Relaxed structures from a DFT study of interstitial H in amorphous In-Zn oxide (In:Zn = 2:1)

They can include metastable forms and reference structures, such as a clean host or a free molecule. Learned potentials proposed many of the starting structures, and made any amorphous part.

A periodic cell (HIn48O96Zn24, charge +1), relaxed in r2SCAN:
169
Lattice="13.0218 0 0 0 13.0218 0 0 0 13.0218" pbc="T T T"
Zn 5.631 10.903 0.004
O 3.688 4.779 0.15
O 2.677 1.1 0.282
In 0.022 7.576 0.316
O 2.19 7.639 0.44
O 10.924 8.04 0.543
O 5.081 2.006 0.575
O 2.497 10.918 0.628
Zn 10.173 6.216 0.743
Zn 12.852 4.631 0.78
Zn 7.203 8.777 0.945
Zn 3.284 9.222 0.908
O 0.374 12.85 0.929
In 6.957 2.707 0.955
In 5.751 5.891 0.971
In 3.221 2.995 1.097
O 10.887 4.225 1.07
O 6.513 12.302 1.112
O 0.998 3.202 1.2
O 5.211 9.41 1.267
O 7.597 6.923 1.391
O 10.18 0.087 1.491
O 11.632 10.432 1.477
In 8.49 11.8 1.472
In 2.421 12.603 1.795
O 0.348 6.258 1.962
O 8.538 9.805 2.089
O 6.156 4.264 2.448
In 2.388 6.729 2.411
In 10.546 8.877 2.427
In 12.092 12.2 2.39
O 4.482 6.659 2.597
O 10.448 6.426 2.717
O 7.437 1.694 2.756
O 2.962 4.153 2.875
O 2.709 8.88 2.889
O 3.824 0.196 3.136
In 10.485 4.249 3.125
In 5.918 12.774 3.092
Zn 9.418 0.867 3.207
In 4.889 8.821 3.28
In 8.35 6.744 3.397
O 1.088 11.744 3.37
O 12.303 8.686 3.669
O 8.152 12.318 3.708
O 1.008 1.512 3.763
In 4.654 4.869 3.804
O 5.844 10.693 3.806
In 1.243 3.563 3.852
In 12.515 6.607 3.921
O 10.378 2.375 4.017
O 8.614 4.765 3.952
O 6.8 8.048 3.951
In 1.068 9.764 3.952
O 12.36 4.501 4.131
O 11.243 12.922 4.053
In 7.239 3.24 4.151
O 9.465 8.433 4.19
In 7.947 10.07 4.232
O 1.639 6.579 4.367
Zn 2.333 0.183 4.523
Zn 12.24 1.515 4.452
O 5.349 3.39 5.242
O 5.808 12.995 5.252
O 4.447 8.821 5.424
O 4.755 6.125 5.464
Zn 7.746 0.13 5.608
In 10.964 8.886 5.633
O 9.541 10.681 5.588
O 8.044 2.11 5.717
Zn 11.056 11.895 5.669
O 1.569 4.136 5.824
In 2.872 7.383 5.83
O 1.725 9.155 5.825
H 2.677 10.597 5.754
In 5.113 10.952 5.81
O 3.019 11.527 5.769
Zn 4.881 1.549 5.921
O 11.582 6.789 5.863
O 12.349 10.447 5.86
In 6.254 7.75 5.97
O 2.991 1.152 6.109
In 10.124 2.4 6.215
O 12.306 2.439 6.212
O 6.947 9.818 6.292
In 12.586 4.647 6.487
O 7.875 6.554 6.522
O 10.727 0.37 6.796
Zn 2.064 2.652 6.885
Zn 9.825 6.445 6.881
O 10.466 4.433 6.951
In 4.761 4.747 7.017
In 0.845 10.31 7.31
Zn 12.686 0.961 7.45
O 9.84 8.596 7.433
Zn 7.322 2.664 7.532
In 8.566 10.485 7.461
O 7.966 12.591 7.469
Zn 2.806 12.771 7.455
O 3.108 6.251 7.613
O 5.777 1.493 7.701
O 0.875 12.381 7.797
O 3.589 3.406 8.049
O 4.878 11.145 7.954
O 6.485 4.367 8.137
O 5.649 7.651 8.069
O 9.132 2.254 8.189
O 0.334 5.183 8.339
O 1.122 2.129 8.509
In 7.277 6.296 8.542
Zn 5.807 9.505 8.632
In 9.747 0.196 8.675
O 2.349 9.394 8.662
In 6.194 12.667 8.73
In 9.733 4.112 8.958
O 9.394 6.182 8.963
O 12.608 10.239 9.005
In 2.256 4.68 9.098
In 3.621 7.582 9.124
In 10.869 9.104 9.131
O 9.853 11.042 9.062
O 3.547 0.014 9.222
Zn 4.869 2.28 9.185
O 11.724 0.809 9.269
O 7.145 10.707 9.271
In 12.982 12.224 9.838
Zn 2.386 1.435 9.886
O 12.163 7.661 9.88
In 3.555 10.99 9.955
In 12.729 2.504 10.122
O 3.962 5.462 10.234
In 0.846 8.938 10.195
O 4.608 9.087 10.233
O 11.288 4.032 10.321
In 12.707 5.703 10.297
O 6.18 0.997 10.41
O 1.905 7.142 10.447
O 8.472 3.597 10.575
O 7.271 6.888 10.565
O 9.004 0.173 10.664
O 1.092 4.034 10.744
O 1.584 11.035 10.707
O 3.863 2.443 10.837
Zn 9.32 7.104 10.791
O 9.751 8.996 10.944
In 8.426 10.785 10.857
O 0.902 0.871 11.002
Zn 7.861 1.77 10.967
Zn 7.608 5.148 11.44
Zn 6.038 8.237 11.366
Zn 4.678 4.092 11.535
O 4.62 11.781 11.646
O 11.889 11.781 11.68
In 4.599 0.777 11.991
In 3.121 6.426 12.002
O 9.424 5.669 12.115
O 11.605 1.972 12.161
In 10.115 3.587 12.186
O 0.024 9.286 12.178
O 7.045 9.7 12.203
In 10.353 0.256 12.336
O 12.557 5.862 12.359
O 4.986 7.172 12.548
In 10.971 9.911 12.485
O 6.364 4.332 12.598
In 0.763 11.224 12.616
O 9.364 11.321 12.627
O 8.637 2.106 12.833
In 0.583 1.633 12.937

A periodic cell (HIn48O96Zn24, charge +1), relaxed in HSE06:
169
Lattice="13.0218 0 0 0 13.0218 0 0 0 13.0218" pbc="T T T"
Zn 5.646 10.911 0.002
O 3.648 4.78 0.151
O 2.666 1.093 0.3
In 0.039 7.573 0.303
O 2.191 7.65 0.447
O 5.065 2.026 0.543
O 10.951 8.039 0.552
O 2.474 10.914 0.63
Zn 10.224 6.205 0.729
Zn 12.86 4.639 0.784
Zn 3.289 9.235 0.921
O 0.36 12.834 0.92
In 6.922 2.734 0.966
In 5.735 5.902 0.979
Zn 7.197 8.787 0.957
In 3.198 2.993 1.089
O 10.896 4.223 1.073
O 6.536 12.283 1.132
O 0.997 3.194 1.158
O 5.211 9.42 1.289
O 7.562 6.932 1.406
O 10.172 0.079 1.462
O 11.593 10.436 1.482
In 8.509 11.785 1.463
In 2.411 12.59 1.79
O 0.359 6.278 1.963
O 8.548 9.806 2.095
In 2.378 6.78 2.422
In 10.561 8.864 2.43
In 12.091 12.185 2.383
O 6.146 4.281 2.453
O 4.456 6.647 2.601
O 10.447 6.424 2.713
O 7.429 1.724 2.753
O 2.979 4.061 2.908
O 2.724 8.895 2.905
O 3.835 0.141 3.116
In 10.492 4.256 3.125
In 5.931 12.741 3.098
Zn 9.406 0.89 3.167
In 4.905 8.816 3.291
O 1.074 11.723 3.347
In 8.353 6.748 3.377
O 12.321 8.681 3.663
O 8.155 12.326 3.695
O 1.012 1.518 3.778
In 4.64 4.86 3.801
O 5.866 10.677 3.829
In 1.248 3.557 3.884
O 8.613 4.773 3.925
In 12.525 6.607 3.926
O 10.376 2.384 4.009
O 6.808 8.039 3.967
In 1.074 9.763 3.953
O 11.25 12.915 4.034
In 7.246 3.254 4.148
O 12.372 4.507 4.115
O 9.474 8.433 4.176
In 7.954 10.065 4.23
Zn 12.232 1.51 4.446
O 1.647 6.597 4.372
Zn 2.375 0.21 4.514
O 5.367 3.4 5.24
O 5.814 12.99 5.242
O 4.457 8.814 5.422
O 4.744 6.115 5.459
Zn 7.746 0.141 5.607
In 10.949 8.872 5.637
O 9.521 10.668 5.586
Zn 11.038 11.886 5.649
O 8.054 2.124 5.709
O 1.542 4.134 5.84
O 11.571 6.788 5.849
In 2.877 7.402 5.829
O 1.737 9.184 5.822
H 2.685 10.616 5.755
In 5.127 10.951 5.817
O 3.047 11.533 5.766
Zn 4.9 1.553 5.92
O 12.319 10.421 5.887
In 6.256 7.75 5.978
O 3.007 1.164 6.116
In 10.126 2.392 6.215
O 12.29 2.433 6.208
O 6.947 9.814 6.311
In 12.579 4.632 6.502
O 7.87 6.568 6.541
O 10.723 0.361 6.796
Zn 2.07 2.656 6.901
Zn 9.822 6.432 6.89
O 10.477 4.42 6.963
In 4.761 4.759 7.012
In 0.829 10.302 7.311
O 9.855 8.606 7.444
Zn 2.8 12.767 7.449
Zn 12.674 0.954 7.455
Zn 7.326 2.676 7.524
In 8.572 10.486 7.462
O 7.979 12.588 7.472
O 3.115 6.29 7.612
O 5.789 1.491 7.706
O 0.87 12.361 7.791
O 4.9 11.177 7.952
O 3.581 3.441 8.05
O 6.479 4.385 8.118
O 5.652 7.658 8.072
O 9.139 2.255 8.181
O 0.338 5.207 8.332
O 1.103 2.114 8.504
In 7.27 6.298 8.543
Zn 5.808 9.524 8.618
In 9.754 0.194 8.678
O 2.337 9.409 8.663
In 6.225 12.669 8.729
In 9.735 4.099 8.967
O 9.381 6.157 8.961
O 12.609 10.235 9.013
In 2.256 4.72 9.094
In 3.613 7.613 9.121
In 10.88 9.104 9.134
O 9.845 11.035 9.066
O 3.516 0.006 9.228
Zn 4.853 2.266 9.169
O 11.729 0.793 9.276
O 7.158 10.711 9.279
In 12.992 12.219 9.832
Zn 2.368 1.439 9.89
O 12.177 7.656 9.87
In 3.554 11.005 9.97
In 12.726 2.498 10.121
O 3.94 5.473 10.244
In 0.844 8.942 10.194
O 4.609 9.109 10.216
O 11.287 4.017 10.322
In 12.69 5.692 10.288
O 6.187 0.974 10.409
O 1.938 7.188 10.463
O 8.475 3.59 10.57
O 7.268 6.873 10.56
O 9.039 0.196 10.669
O 1.079 4.039 10.703
O 1.582 11.037 10.707
O 3.868 2.431 10.826
Zn 9.309 7.085 10.787
O 9.771 8.98 10.943
In 8.435 10.741 10.855
O 0.885 0.879 11.008
Zn 7.865 1.76 10.989
Zn 6.028 8.226 11.359
Zn 4.644 4.095 11.55
Zn 7.613 5.13 11.452
O 4.597 11.793 11.668
O 11.899 11.763 11.674
In 4.598 0.783 11.98
In 3.124 6.441 12.01
O 9.431 5.654 12.12
O 11.59 1.96 12.169
In 10.103 3.57 12.199
O 0.023 9.286 12.179
O 7.042 9.69 12.2
In 10.385 0.222 12.314
O 12.581 5.869 12.348
In 10.976 9.9 12.491
O 6.337 4.36 12.607
O 4.976 7.179 12.56
In 0.764 11.218 12.605
O 9.368 11.302 12.607
In 0.572 1.615 12.942
O 8.593 2.163 12.854

A periodic cell (HIn48O96Zn24, charge +1), relaxed in r2SCAN:
169
Lattice="13.0218 0 0 0 13.0218 0 0 0 13.0218" pbc="T T T"
Zn 5.616 10.878 0.018
O 3.706 4.808 0.185
O 2.67 1.11 0.313
In 0.03 7.631 0.284
O 2.212 7.697 0.445
O 10.923 8.066 0.545
O 5.107 1.994 0.601
O 2.464 10.976 0.649
Zn 10.195 6.238 0.743
Zn 12.863 4.669 0.752
In 6.996 2.697 0.946
O 0.329 12.88 0.927
In 5.769 5.875 0.987
Zn 7.188 8.775 0.968
Zn 3.236 9.301 0.975
In 3.232 2.999 1.088
O 10.89 4.258 1.066
O 1.003 3.246 1.189
O 6.467 12.273 1.164
O 5.169 9.403 1.302
O 7.597 6.931 1.431
O 10.152 0.094 1.496
O 11.573 10.452 1.484
In 8.465 11.806 1.496
In 2.354 12.651 1.839
O 0.344 6.309 1.925
O 8.502 9.811 2.124
In 2.377 6.773 2.385
In 10.539 8.886 2.441
In 12.055 12.208 2.388
O 6.193 4.263 2.454
O 4.46 6.636 2.619
O 7.616 1.772 2.724
O 10.469 6.455 2.733
O 3.026 4.005 2.919
O 2.642 8.902 3.001
In 10.507 4.271 3.126
In 5.813 12.616 3.144
O 3.764 0.089 3.223
Zn 9.421 0.912 3.192
In 4.844 8.755 3.309
In 8.356 6.759 3.435
O 1.026 11.774 3.372
O 12.333 8.722 3.689
O 8.05 12.278 3.727
O 1.016 1.522 3.798
In 4.675 4.814 3.801
In 1.271 3.581 3.898
In 12.526 6.624 3.881
O 5.701 10.61 3.898
O 10.415 2.409 4.03
O 8.649 4.79 3.989
O 6.778 8.046 3.976
O 11.204 12.952 4.047
O 12.381 4.529 4.143
In 1.089 9.863 4.147
In 7.292 3.246 4.154
O 9.466 8.449 4.215
O 1.686 6.393 4.308
In 7.905 10.069 4.275
Zn 12.244 1.537 4.442
Zn 2.25 0.074 4.616
O 5.397 3.346 5.245
O 5.731 12.906 5.295
O 4.829 6.044 5.479
O 4.321 8.712 5.479
Zn 7.681 0.106 5.598
In 11.017 8.961 5.606
O 9.616 10.701 5.588
O 8.067 2.075 5.708
Zn 11.144 11.921 5.67
In 2.917 7.111 5.813
O 12.54 10.5 5.781
In 4.801 10.875 5.831
Zn 4.891 1.522 5.905
O 1.611 4.149 5.873
O 11.761 6.888 5.899
O 2.657 11.351 5.888
In 6.249 7.761 5.993
O 1.326 8.567 6.037
O 2.999 1.145 6.105
H 0.516 8.023 6.139
In 10.145 2.422 6.21
O 12.323 2.482 6.222
O 6.918 9.832 6.299
In 12.621 4.67 6.509
O 7.935 6.633 6.523
O 10.78 0.386 6.795
Zn 2.104 2.644 6.904
O 10.493 4.497 6.937
Zn 9.898 6.522 6.912
In 4.843 4.67 7.051
In 1.106 10.454 7.244
O 9.926 8.618 7.409
In 8.582 10.481 7.439
Zn 12.701 1.032 7.47
Zn 7.353 2.645 7.529
O 8.003 12.59 7.45
Zn 2.819 12.804 7.465
O 5.809 1.483 7.69
O 3.188 6.156 7.659
O 0.878 12.509 7.859
O 4.859 11.147 7.966
O 3.648 3.354 8.079
O 6.6 4.386 8.112
O 5.667 7.646 8.077
O 9.173 2.279 8.175
O 0.388 5.235 8.348
In 7.334 6.329 8.528
O 1.159 2.242 8.567
O 2.435 9.435 8.642
Zn 5.821 9.507 8.621
In 9.773 0.208 8.655
In 6.235 12.651 8.688
In 9.749 4.146 8.945
O 12.695 10.266 8.886
O 9.445 6.223 8.972
O 9.879 11.055 9.035
In 2.279 4.606 9.123
In 3.647 7.571 9.119
In 10.937 9.162 9.117
O 3.575 0.058 9.228
Zn 4.836 2.148 9.21
O 11.725 0.86 9.279
O 7.165 10.704 9.257
In 12.958 12.234 9.812
Zn 2.37 1.424 9.931
O 12.206 7.707 9.874
In 3.588 11.001 9.953
In 12.725 2.531 10.161
In 0.882 8.99 10.152
O 4.641 9.083 10.232
O 11.297 4.075 10.316
O 3.957 5.443 10.27
In 12.734 5.741 10.29
O 6.187 0.968 10.403
O 1.955 7.213 10.465
O 8.999 0.169 10.631
O 8.482 3.616 10.559
O 7.299 6.904 10.554
O 1.601 11.065 10.683
O 1.087 4.064 10.79
Zn 9.348 7.134 10.8
Zn 7.864 1.783 10.923
O 3.865 2.425 10.887
O 9.778 9.03 10.922
In 8.434 10.802 10.853
O 0.888 0.871 11.031
Zn 7.606 5.164 11.43
Zn 6.064 8.242 11.362
Zn 4.683 4.086 11.553
O 4.617 11.772 11.664
O 11.868 11.805 11.658
In 4.615 0.762 12.027
In 3.162 6.466 12.015
O 9.416 5.693 12.123
O 11.594 1.999 12.166
In 10.115 3.617 12.175
O 0.027 9.341 12.157
O 7.051 9.705 12.224
In 10.315 0.293 12.337
O 12.544 5.912 12.347
In 10.965 9.945 12.489
O 6.385 4.32 12.6
O 5.044 7.159 12.555
In 0.766 11.287 12.581
O 9.339 11.349 12.635
O 8.66 2.088 12.785
In 0.572 1.668 12.954

A periodic cell (HIn48O96Zn24, charge +1), relaxed in HSE06:
169
Lattice="13.0218 0 0 0 13.0218 0 0 0 13.0218" pbc="T T T"
Zn 5.628 10.887 0.012
O 3.686 4.808 0.191
O 2.664 1.105 0.333
In 0.046 7.631 0.27
O 2.214 7.704 0.453
O 5.102 2.01 0.569
O 10.948 8.07 0.55
Zn 10.256 6.227 0.723
O 2.438 10.972 0.651
Zn 12.872 4.677 0.759
In 6.978 2.716 0.946
O 0.32 12.866 0.921
In 5.753 5.878 0.996
Zn 7.174 8.787 0.981
Zn 3.237 9.315 0.993
In 3.218 2.997 1.087
O 1.01 3.241 1.141
O 10.9 4.251 1.068
O 6.481 12.254 1.188
O 5.164 9.418 1.329
O 7.557 6.94 1.444
O 10.143 0.083 1.474
O 11.537 10.456 1.495
In 8.475 11.793 1.5
In 2.343 12.638 1.831
O 0.35 6.332 1.925
O 8.505 9.811 2.134
In 2.363 6.824 2.401
In 10.545 8.874 2.44
In 12.053 12.2 2.381
O 6.176 4.275 2.461
O 4.434 6.629 2.627
O 7.66 1.837 2.706
O 10.472 6.454 2.725
O 3.038 3.924 2.951
O 2.647 8.918 3.021
Zn 9.433 0.951 3.148
In 10.511 4.282 3.126
O 3.761 0.034 3.206
In 5.799 12.548 3.153
In 4.854 8.738 3.323
In 8.357 6.766 3.408
O 1.016 11.76 3.361
O 12.338 8.713 3.684
O 8.034 12.27 3.719
O 1.011 1.531 3.808
In 4.658 4.805 3.799
In 1.277 3.576 3.928
In 12.532 6.62 3.884
O 5.703 10.579 3.933
O 10.42 2.428 4.032
O 8.65 4.806 3.967
O 6.784 8.034 3.994
O 11.208 12.956 4.025
In 7.299 3.267 4.148
O 12.393 4.532 4.122
In 1.071 9.864 4.143
O 9.474 8.445 4.202
O 1.696 6.403 4.312
In 7.912 10.061 4.281
Zn 12.236 1.544 4.444
Zn 2.27 0.089 4.606
O 5.413 3.353 5.241
O 5.722 12.897 5.282
O 4.811 6.029 5.476
O 4.335 8.7 5.487
Zn 7.67 0.116 5.586
In 11.016 8.948 5.602
O 9.617 10.681 5.584
Zn 11.128 11.919 5.648
O 8.073 2.088 5.695
In 2.924 7.117 5.814
O 12.535 10.484 5.781
In 4.797 10.867 5.846
Zn 4.896 1.522 5.896
O 1.585 4.151 5.887
O 11.76 6.888 5.885
O 2.669 11.354 5.908
In 6.257 7.761 6.004
O 1.338 8.578 6.025
O 3.001 1.16 6.106
H 0.532 8.038 6.124
In 10.145 2.419 6.21
O 12.306 2.484 6.226
O 6.94 9.821 6.31
In 12.614 4.662 6.524
O 7.926 6.639 6.551
O 10.779 0.382 6.794
Zn 2.102 2.652 6.922
Zn 9.891 6.518 6.927
O 10.501 4.491 6.952
In 4.839 4.671 7.044
In 1.1 10.456 7.242
O 9.954 8.622 7.415
In 8.597 10.482 7.435
O 8.014 12.586 7.443
Zn 12.687 1.031 7.482
Zn 7.351 2.653 7.513
Zn 2.802 12.809 7.457
O 5.815 1.477 7.686
O 3.195 6.189 7.666
O 0.865 12.492 7.858
O 4.882 11.167 7.965
O 3.635 3.383 8.085
O 6.586 4.396 8.098
O 5.672 7.655 8.083
O 9.176 2.28 8.165
O 0.392 5.249 8.347
In 7.322 6.322 8.536
O 1.133 2.218 8.561
O 2.43 9.457 8.641
Zn 5.834 9.523 8.619
In 9.778 0.205 8.652
In 6.264 12.652 8.679
O 12.699 10.261 8.893
In 9.75 4.134 8.951
O 9.429 6.201 8.976
O 9.88 11.046 9.03
In 2.283 4.65 9.126
In 3.645 7.607 9.114
In 10.951 9.159 9.121
O 3.55 0.054 9.227
Zn 4.822 2.126 9.193
O 11.723 0.845 9.291
O 7.185 10.714 9.262
In 12.962 12.229 9.81
Zn 2.354 1.43 9.932
O 12.225 7.701 9.867
In 3.587 11.017 9.957
In 12.723 2.523 10.162
In 0.885 8.996 10.151
O 4.646 9.107 10.218
O 11.296 4.058 10.316
O 3.939 5.449 10.288
In 12.715 5.727 10.283
O 6.192 0.947 10.391
O 1.998 7.265 10.482
O 9.024 0.174 10.629
O 8.487 3.61 10.554
O 7.296 6.891 10.553
O 1.6 11.068 10.682
O 1.076 4.069 10.753
Zn 9.335 7.123 10.797
Zn 7.87 1.77 10.929
O 3.869 2.412 10.876
O 9.798 9.023 10.921
In 8.448 10.775 10.85
O 0.873 0.878 11.037
Zn 7.616 5.15 11.443
Zn 6.056 8.235 11.361
Zn 4.659 4.083 11.569
O 4.594 11.787 11.679
O 11.874 11.793 11.657
In 4.614 0.77 12.015
In 3.171 6.478 12.026
O 9.429 5.679 12.125
O 11.583 1.985 12.172
In 10.108 3.6 12.182
O 0.025 9.343 12.158
O 7.048 9.701 12.222
In 10.328 0.272 12.323
O 12.563 5.92 12.339
In 10.969 9.942 12.498
O 6.373 4.339 12.611
O 5.038 7.166 12.571
In 0.765 11.283 12.57
O 9.34 11.337 12.625
O 8.637 2.115 12.789
In 0.565 1.65 12.958

A periodic cell (HIn48O96Zn24, charge +1), relaxed in r2SCAN:
169
Lattice="13.0218 0 0 0 13.0218 0 0 0 13.0218" pbc="T T T"
Zn 5.656 10.905 0.073
O 3.692 4.797 0.191
O 2.686 1.1 0.316
In 0.01 7.631 0.295
O 2.182 7.685 0.436
O 10.917 8.07 0.515
O 2.512 10.97 0.55
O 5.111 2.041 0.647
Zn 10.17 6.244 0.729
Zn 12.85 4.661 0.772
Zn 7.2 8.789 0.949
Zn 3.248 9.275 0.923
O 0.352 12.83 0.896
In 7.004 2.752 0.959
In 5.748 5.915 0.967
In 3.211 2.997 1.114
O 10.879 4.254 1.059
O 0.996 3.225 1.168
O 6.505 12.31 1.168
O 5.183 9.401 1.284
O 7.582 6.945 1.41
O 10.174 0.114 1.461
O 11.521 10.455 1.482
In 8.502 11.817 1.497
In 2.374 12.593 1.816
O 0.329 6.3 1.929
O 8.489 9.82 2.113
In 2.373 6.752 2.371
In 10.519 8.868 2.428
In 12.088 12.181 2.386
O 6.196 4.306 2.459
O 4.461 6.652 2.59
O 7.625 1.815 2.724
O 10.43 6.466 2.694
O 2.999 4.044 2.923
O 2.674 8.889 2.914
Zn 9.431 0.949 3.149
In 10.495 4.299 3.125
In 5.837 12.644 3.144
O 3.771 0.082 3.198
In 4.844 8.777 3.294
O 1.048 11.712 3.343
In 8.34 6.771 3.423
O 12.309 8.693 3.648
O 8.055 12.315 3.71
O 1.014 1.517 3.81
In 4.663 4.855 3.796
In 1.268 3.581 3.934
In 12.549 6.627 3.914
O 5.724 10.633 3.888
O 10.398 2.437 4.028
O 8.645 4.816 4.012
O 6.769 8.06 3.977
O 11.189 12.985 3.994
O 12.377 4.528 4.123
In 1.094 9.774 4.077
In 7.28 3.278 4.159
O 9.454 8.457 4.211
O 1.681 6.401 4.296
In 7.882 10.071 4.265
Zn 12.227 1.556 4.433
Zn 2.284 0.099 4.613
O 5.377 3.382 5.238
O 5.729 12.926 5.297
O 4.759 6.094 5.467
O 4.332 8.762 5.454
Zn 7.687 0.118 5.585
In 11.029 8.926 5.6
O 9.51 10.701 5.573
Zn 10.989 11.953 5.604
O 8.033 2.095 5.713
O 12.373 10.57 5.699
O 11.586 6.795 5.843
In 2.826 7.238 5.81
In 4.8 10.904 5.833
Zn 4.89 1.55 5.902
O 1.559 4.172 5.902
O 1.368 8.771 5.913
O 2.709 11.491 5.932
In 6.2 7.761 5.988
O 3 1.204 6.107
In 10.11 2.433 6.204
O 12.297 2.496 6.211
O 6.836 9.834 6.363
In 12.56 4.699 6.503
O 7.877 6.632 6.521
O 10.737 0.407 6.774
Zn 2.066 2.657 6.91
O 10.442 4.468 6.948
Zn 9.828 6.499 6.858
In 4.777 4.703 7.024
In 0.978 10.552 7.041
Zn 12.666 1.05 7.447
O 9.9 8.633 7.394
In 8.55 10.47 7.44
O 7.988 12.59 7.442
Zn 7.322 2.678 7.531
Zn 2.836 12.843 7.479
O 3.13 6.174 7.636
O 5.792 1.495 7.691
H 1.843 8.489 7.733
O 0.859 12.531 7.816
O 4.796 11.177 8.022
O 3.618 3.37 8.082
O 6.532 4.401 8.104
O 5.639 7.636 8.1
O 9.133 2.275 8.188
O 0.324 5.238 8.356
O 2.269 9.034 8.419
In 7.308 6.321 8.531
In 9.751 0.216 8.645
O 1.131 2.243 8.579
Zn 5.785 9.522 8.576
In 6.247 12.678 8.682
O 12.725 10.238 8.819
In 9.726 4.145 8.95
O 9.413 6.224 8.957
O 9.868 11.065 9.021
In 2.219 4.607 9.089
In 10.929 9.173 9.086
Zn 4.816 2.17 9.205
In 3.732 7.422 9.204
O 3.559 0.129 9.255
O 11.716 0.842 9.262
O 7.13 10.715 9.264
In 12.962 12.205 9.746
O 12.152 7.696 9.89
Zn 2.353 1.49 9.967
In 0.846 8.928 10.14
In 3.707 11.137 10.054
In 12.697 2.502 10.172
O 4.549 9.134 10.188
O 11.274 4.056 10.323
O 3.935 5.439 10.257
In 12.7 5.723 10.303
O 6.18 0.998 10.4
O 1.92 7.163 10.47
O 1.679 10.946 10.548
O 8.994 0.183 10.629
O 8.453 3.64 10.557
O 7.269 6.938 10.552
O 1.075 4.031 10.783
Zn 9.338 7.155 10.772
In 8.43 10.801 10.842
Zn 7.862 1.801 10.923
O 3.867 2.459 10.904
O 9.776 9.046 10.902
O 0.898 0.787 11.032
Zn 7.603 5.199 11.428
Zn 6.013 8.28 11.356
Zn 4.691 4.107 11.56
O 11.9 11.78 11.6
O 4.684 11.845 11.738
In 3.084 6.416 12.036
In 4.648 0.834 12.062
O 9.421 5.71 12.097
O 0.046 9.347 12.149
O 11.607 1.986 12.151
In 10.105 3.621 12.175
O 7.036 9.715 12.203
In 10.329 0.282 12.313
O 12.563 5.902 12.351
O 4.976 7.165 12.506
In 10.979 9.948 12.474
In 0.822 11.301 12.477
O 6.378 4.359 12.599
O 9.351 11.35 12.616
O 8.648 2.117 12.784
In 0.581 1.635 12.951
